Relaxed structures: Pmc21 ScAlN2(110) [wurtzite (10-10)] on R-3m MgAl2Se4(0001)

3 cells of ScAlN2(110) on 8 of MgAl2Se4(0001), with [1-10] along [10-10]; the film is strained by +4.7% and −1.1% in the plane and −1.5% along its normal. The learned potential PET-MAD placed the film on the substrate, for up to three pairs of terminations. DFT then relaxed up to 6 Å on each side of the interface, with the rest of the substrate held and the rest of the film rigid, and the same atoms of each slab alone.

The interface (74 Al, 16 Mg, 84 N, 42 Sc and 64 Se atoms), relaxed in r2SCAN+rVV10:
280
Lattice="0 6.7102 0 -15.4966 0 0 0 0 57.6" pbc="T T F"
Se -13.556 1.104 7.155
Se -9.682 1.104 7.155
Se -5.808 1.104 7.155
Se -1.934 1.104 7.155
Se -15.493 4.459 7.155
Se -11.619 4.459 7.155
Se -7.745 4.459 7.155
Se -3.871 4.459 7.155
Al -15.494 2.222 8.215
Al -11.62 2.222 8.215
Al -7.746 2.222 8.215
Al -3.872 2.222 8.215
Al -13.557 5.577 8.215
Al -9.683 5.577 8.215
Al -5.809 5.577 8.215
Al -1.935 5.577 8.215
Se -11.622 2.236 10.499
Se -7.748 2.236 10.499
Se -3.873 2.236 10.499
Se 0.001 2.236 10.499
Se -13.559 5.591 10.499
Se -9.685 5.591 10.499
Se -5.81 5.591 10.499
Se -1.936 5.591 10.499
Mg -13.56 1.118 11.933
Mg -9.685 1.118 11.933
Mg -5.811 1.118 11.933
Mg -1.937 1.118 11.933
Mg -11.623 4.473 11.933
Mg -7.748 4.473 11.933
Mg -3.874 4.473 11.933
Mg 0 4.473 11.933
Se -11.623 0 13.365
Se -7.748 0 13.365
Se -3.874 0 13.365
Se 0 0 13.365
Se -13.56 3.355 13.365
Se -9.685 3.355 13.365
Se -5.811 3.355 13.365
Se -1.937 3.355 13.365
Al -11.623 0 15.65
Al -7.748 0 15.65
Al -3.874 0 15.65
Al 0 0 15.65
Al -13.56 3.355 15.65
Al -9.685 3.355 15.65
Al -5.811 3.355 15.65
Al -1.937 3.355 15.65
Se -13.56 1.118 16.702
Se -9.685 1.118 16.702
Se -5.811 1.118 16.702
Se -1.937 1.118 16.702
Se -11.623 4.473 16.702
Se -7.748 4.473 16.702
Se -3.874 4.473 16.702
Se 0 4.473 16.702
Se -11.623 0 20.02
Se -7.748 0 20.02
Se -3.874 0 20.02
Se 0 0 20.02
Se -13.56 3.355 20.02
Se -9.685 3.355 20.02
Se -5.811 3.355 20.02
Se -1.937 3.355 20.02
Al -13.56 1.118 21.073
Al -9.685 1.118 21.073
Al -5.811 1.118 21.073
Al -1.937 1.118 21.073
Al -11.623 4.473 21.073
Al -7.748 4.473 21.073
Al -3.874 4.473 21.073
Al 0 4.473 21.073
Se -13.56 1.118 23.357
Se -9.685 1.118 23.357
Se -5.811 1.118 23.357
Se -1.937 1.118 23.357
Se -11.623 4.473 23.357
Se -7.748 4.473 23.357
Se -3.874 4.473 23.357
Se 0 4.473 23.357
Mg -11.623 0 24.79
Mg -7.748 0 24.79
Mg -3.874 0 24.79
Mg 0 0 24.79
Mg -13.56 3.355 24.79
Mg -9.685 3.355 24.79
Mg -5.811 3.355 24.79
Mg -1.937 3.355 24.79
Se -11.629 2.245 26.224
Se -7.744 2.236 26.23
Se -3.87 2.231 26.17
Se -0.003 2.241 26.181
Se -13.559 5.594 26.246
Se -9.685 5.579 26.223
Se -5.814 5.593 26.27
Se -1.936 5.612 26.288
Al -3.838 2.275 28.443
Al -11.657 2.211 28.513
Al -7.726 2.183 28.519
Al -0.024 2.301 28.454
Al -13.543 5.608 28.536
Al -9.693 5.61 28.506
Al -5.827 5.587 28.567
Al -1.935 5.596 28.591
Se -9.685 3.314 29.541
Se -11.604 0.006 29.58
Se -15.465 0.077 29.569
Se -3.898 0.056 29.593
Se -5.766 3.315 29.552
Se -13.595 3.359 29.574
Se -1.946 3.36 29.579
Se -7.782 6.69 29.611
Sc -15.126 1.87 32.281
Sc -9.98 1.923 32.28
Sc -4.841 1.887 32.261
N -11.836 5.073 32.425
N -6.665 5.082 32.416
N -1.499 5.082 32.411
N -1.57 1.942 32.548
N -11.928 1.958 32.523
N -6.779 1.951 32.538
Al -15.253 5.193 32.771
Al -10.098 5.192 32.786
Al -4.923 5.198 32.765
N -14.429 3.615 33.192
N -9.257 3.628 33.212
N -4.091 3.615 33.159
Sc -12.47 0.112 33.271
N -9.502 0.141 33.343
Sc -7.331 0.107 33.266
Sc -2.159 0.11 33.265
Al -12.519 3.565 33.271
Al -7.346 3.572 33.275
Al -2.176 3.562 33.259
N -14.639 0.126 33.36
N -4.331 0.14 33.355
Al -15.167 0.119 35.248
Al -9.999 0.126 35.25
Al -4.84 0.124 35.245
Sc -15.099 3.495 35.191
Sc -9.933 3.498 35.205
Sc -4.748 3.496 35.181
N -12.074 3.585 35.202
N -6.89 3.593 35.196
N -1.749 3.587 35.192
N -11.879 6.706 35.271
N -6.721 6.709 35.265
N -1.551 6.703 35.265
N -4.148 5.272 36.047
Al -12.574 5.186 36.13
Al -7.403 5.188 36.129
Al -2.243 5.187 36.128
N -14.479 5.269 36.051
N -9.309 5.275 36.05
N -14.668 1.71 36.196
Sc -12.505 1.74 36.156
N -9.493 1.712 36.198
Sc -7.328 1.747 36.152
N -4.333 1.712 36.195
Sc -2.169 1.739 36.152
Sc -15.101 5.185 38.02
N -12.104 5.212 38.005
Sc -9.935 5.185 38.02
N -6.938 5.212 38.005
Sc -4.77 5.185 38.02
N -1.773 5.212 38.005
N -11.882 1.633 38.123
N -6.716 1.633 38.123
N -1.551 1.633 38.123
Al -15.158 1.748 38.06
Al -9.992 1.748 38.06
Al -4.827 1.748 38.06
N -14.466 0.221 38.917
N -9.3 0.221 38.917
N -4.135 0.221 38.917
Al -12.575 0.108 38.979
Al -7.41 0.108 38.979
Al -2.244 0.108 38.979
N -14.684 3.353 39.035
Sc -12.517 3.381 39.019
N -9.518 3.353 39.035
Sc -7.351 3.381 39.019
N -4.353 3.353 39.035
Sc -2.186 3.381 39.019
Sc -15.101 0.084 40.873
N -12.104 0.11 40.857
Sc -9.935 0.084 40.873
N -6.938 0.11 40.857
Sc -4.77 0.084 40.873
N -1.773 0.11 40.857
Al -15.158 3.356 40.913
Al -9.992 3.356 40.913
Al -4.827 3.356 40.913
N -11.882 3.242 40.976
N -6.716 3.242 40.976
N -1.551 3.242 40.976
Al -12.575 1.717 41.832
Al -7.41 1.717 41.832
Al -2.244 1.717 41.832
N -14.466 1.83 41.77
N -9.3 1.83 41.77
N -4.135 1.83 41.77
N -14.684 4.962 41.888
Sc -12.517 4.989 41.872
N -9.518 4.962 41.888
Sc -7.351 4.989 41.872
N -4.353 4.962 41.888
Sc -2.186 4.989 41.872
Sc -15.101 1.692 43.726
N -12.104 1.719 43.71
Sc -9.935 1.692 43.726
N -6.938 1.719 43.71
Sc -4.77 1.692 43.726
N -1.773 1.719 43.71
N -11.882 4.851 43.829
N -6.716 4.851 43.829
N -1.551 4.851 43.829
Al -15.158 4.965 43.766
Al -9.992 4.965 43.766
Al -4.827 4.965 43.766
N -14.466 3.439 44.623
N -9.3 3.439 44.623
N -4.135 3.439 44.623
Al -12.575 3.325 44.685
Al -7.41 3.325 44.685
Al -2.244 3.325 44.685
N -14.684 6.57 44.74
Sc -12.517 6.598 44.725
N -9.518 6.57 44.74
Sc -7.351 6.598 44.725
N -4.353 6.57 44.74
Sc -2.186 6.598 44.725
Sc -15.088 3.337 46.59
Sc -9.922 3.337 46.59
Sc -4.757 3.337 46.59
N -12.088 3.366 46.55
N -6.922 3.366 46.55
N -1.757 3.366 46.55
Al -15.144 6.601 46.615
Al -9.978 6.601 46.615
Al -4.813 6.601 46.615
N -11.881 6.51 46.697
N -6.716 6.51 46.697
N -1.55 6.51 46.697
Sc -12.51 1.571 47.539
Sc -7.345 1.571 47.539
Sc -2.179 1.571 47.539
Al -12.582 4.957 47.497
Al -7.417 4.957 47.497
Al -2.251 4.957 47.497
N -14.457 5.084 47.482
N -9.292 5.084 47.482
N -4.126 5.084 47.482
N -14.653 1.491 47.551
N -9.487 1.491 47.551
N -4.321 1.491 47.551
N -12.084 4.954 49.397
N -6.919 4.954 49.397
N -1.753 4.954 49.397
Al -15.088 1.518 49.489
Al -9.922 1.518 49.489
Al -4.756 1.518 49.489
Sc -15.073 4.984 49.488
Sc -9.908 4.984 49.488
Sc -4.742 4.984 49.488
N -11.839 1.459 49.552
N -6.674 1.459 49.552
N -1.508 1.459 49.552
Al -12.681 6.604 49.977
Al -7.515 6.604 49.977
Al -2.35 6.604 49.977
N -14.516 3.141 50.23
N -9.35 3.141 50.23
N -4.184 3.141 50.23
N -14.416 0.002 50.326
N -9.25 0.002 50.326
N -4.085 0.002 50.326
Sc -12.567 3.188 50.443
Sc -7.401 3.188 50.443
Sc -2.236 3.188 50.443

The strained slab of Pmc21 ScAlN2(110) [wurtzite (10-10)] alone (42 Al, 84 N and 42 Sc atoms), relaxed in r2SCAN+rVV10:
168
Lattice="0 6.7102 0 -15.4966 0 0 0 0 32" pbc="T T F"
Sc -15.152 1.896 6.926
Sc -9.986 1.896 6.926
Sc -4.821 1.896 6.926
N -11.832 5.088 7.06
N -6.666 5.088 7.06
N -1.5 5.088 7.06
N -11.922 1.955 7.159
N -6.757 1.955 7.159
N -1.591 1.955 7.159
Al -15.259 5.195 7.397
Al -10.094 5.195 7.397
Al -4.928 5.195 7.397
N -14.424 3.622 7.814
N -9.259 3.622 7.814
N -4.093 3.622 7.814
Sc -12.482 0.113 7.891
Sc -7.317 0.113 7.891
Sc -2.151 0.113 7.891
Al -12.511 3.571 7.888
Al -7.345 3.571 7.888
Al -2.179 3.571 7.888
N -14.655 0.138 7.977
N -9.49 0.138 7.977
N -4.324 0.138 7.977
Sc -15.094 3.505 9.821
Sc -9.928 3.505 9.821
Sc -4.762 3.505 9.821
N -12.07 3.593 9.825
N -6.904 3.593 9.825
N -1.738 3.593 9.825
N -11.881 0.003 9.896
N -6.715 0.003 9.896
N -1.55 0.002 9.896
Al -15.168 0.128 9.875
Al -10.002 0.128 9.875
Al -4.837 0.128 9.875
N -14.476 5.279 10.678
N -9.31 5.279 10.678
N -4.145 5.279 10.678
N -14.664 1.718 10.822
Sc -12.499 1.748 10.779
N -9.498 1.718 10.822
Sc -7.333 1.748 10.779
N -4.333 1.718 10.822
Sc -2.167 1.748 10.779
Al -12.57 5.193 10.755
Al -7.405 5.193 10.755
Al -2.239 5.193 10.755
Sc -15.1 5.195 12.648
N -12.103 5.221 12.632
Sc -9.934 5.195 12.648
N -6.937 5.221 12.632
Sc -4.769 5.195 12.648
N -1.772 5.221 12.632
Al -15.157 1.757 12.688
Al -9.991 1.757 12.688
Al -4.826 1.757 12.688
N -11.881 1.643 12.751
N -6.715 1.643 12.751
N -1.55 1.643 12.751
N -14.465 0.231 13.544
N -9.299 0.231 13.544
N -4.134 0.231 13.544
Al -12.574 0.118 13.607
Al -7.409 0.118 13.607
Al -2.243 0.118 13.607
Sc -12.516 3.39 13.647
Sc -7.35 3.39 13.647
Sc -2.185 3.39 13.647
N -14.683 3.363 13.662
N -9.517 3.363 13.662
N -4.352 3.363 13.662
Sc -15.1 0.093 15.501
N -12.103 0.12 15.485
Sc -9.934 0.093 15.501
N -6.937 0.12 15.485
Sc -4.769 0.093 15.501
N -1.772 0.12 15.485
Al -15.157 3.366 15.541
Al -9.991 3.366 15.541
Al -4.826 3.366 15.541
N -11.881 3.251 15.604
N -6.715 3.251 15.604
N -1.55 3.251 15.604
N -14.465 1.839 16.397
N -9.299 1.839 16.397
N -4.134 1.839 16.397
Al -12.574 1.726 16.459
Al -7.409 1.726 16.459
Al -2.243 1.726 16.459
N -14.683 4.971 16.515
Sc -12.516 4.999 16.5
N -9.517 4.971 16.515
Sc -7.35 4.999 16.5
N -4.352 4.971 16.515
Sc -2.185 4.999 16.5
N -12.103 1.728 18.338
N -6.937 1.728 18.338
N -1.772 1.728 18.338
Sc -15.1 1.702 18.354
Sc -9.934 1.702 18.354
Sc -4.769 1.702 18.354
Al -15.157 4.974 18.394
Al -9.991 4.974 18.394
Al -4.826 4.974 18.394
N -11.881 4.86 18.457
N -6.715 4.86 18.457
N -1.55 4.86 18.457
Al -12.574 3.335 19.312
Al -7.409 3.335 19.312
Al -2.243 3.335 19.312
N -14.465 3.448 19.25
N -9.299 3.448 19.25
N -4.134 3.448 19.25
N -14.683 6.58 19.368
Sc -12.516 6.607 19.353
N -9.517 6.58 19.368
Sc -7.35 6.607 19.353
N -4.352 6.58 19.368
Sc -2.185 6.607 19.353
Sc -15.087 3.346 21.217
Sc -9.921 3.346 21.217
Sc -4.756 3.346 21.217
N -12.087 3.376 21.178
N -6.921 3.376 21.178
N -1.756 3.376 21.178
Al -15.143 6.61 21.243
Al -9.977 6.61 21.243
Al -4.812 6.61 21.243
N -11.88 6.519 21.324
N -6.715 6.519 21.324
N -1.549 6.519 21.324
Al -12.581 4.966 22.125
Al -7.416 4.966 22.125
Al -2.25 4.966 22.125
N -14.456 5.093 22.11
N -9.291 5.093 22.11
N -4.125 5.093 22.11
N -14.652 1.5 22.179
N -9.486 1.5 22.179
N -4.32 1.5 22.179
Sc -12.509 1.58 22.166
Sc -7.344 1.58 22.166
Sc -2.178 1.58 22.166
N -12.083 4.963 24.024
N -6.918 4.963 24.024
N -1.752 4.963 24.024
Al -15.087 1.528 24.116
Al -9.921 1.528 24.116
Al -4.755 1.528 24.116
Sc -15.072 4.993 24.115
Sc -9.907 4.993 24.115
Sc -4.741 4.993 24.115
N -11.838 1.468 24.18
N -6.673 1.468 24.18
N -1.507 1.468 24.18
Al -12.68 6.613 24.604
Al -7.514 6.613 24.604
Al -2.349 6.613 24.604
N -14.515 3.15 24.857
N -9.349 3.15 24.857
N -4.184 3.15 24.857
N -14.415 0.012 24.954
N -9.249 0.012 24.954
N -4.084 0.012 24.954
Sc -12.566 3.197 25.07
Sc -7.4 3.197 25.07
Sc -2.235 3.197 25.07
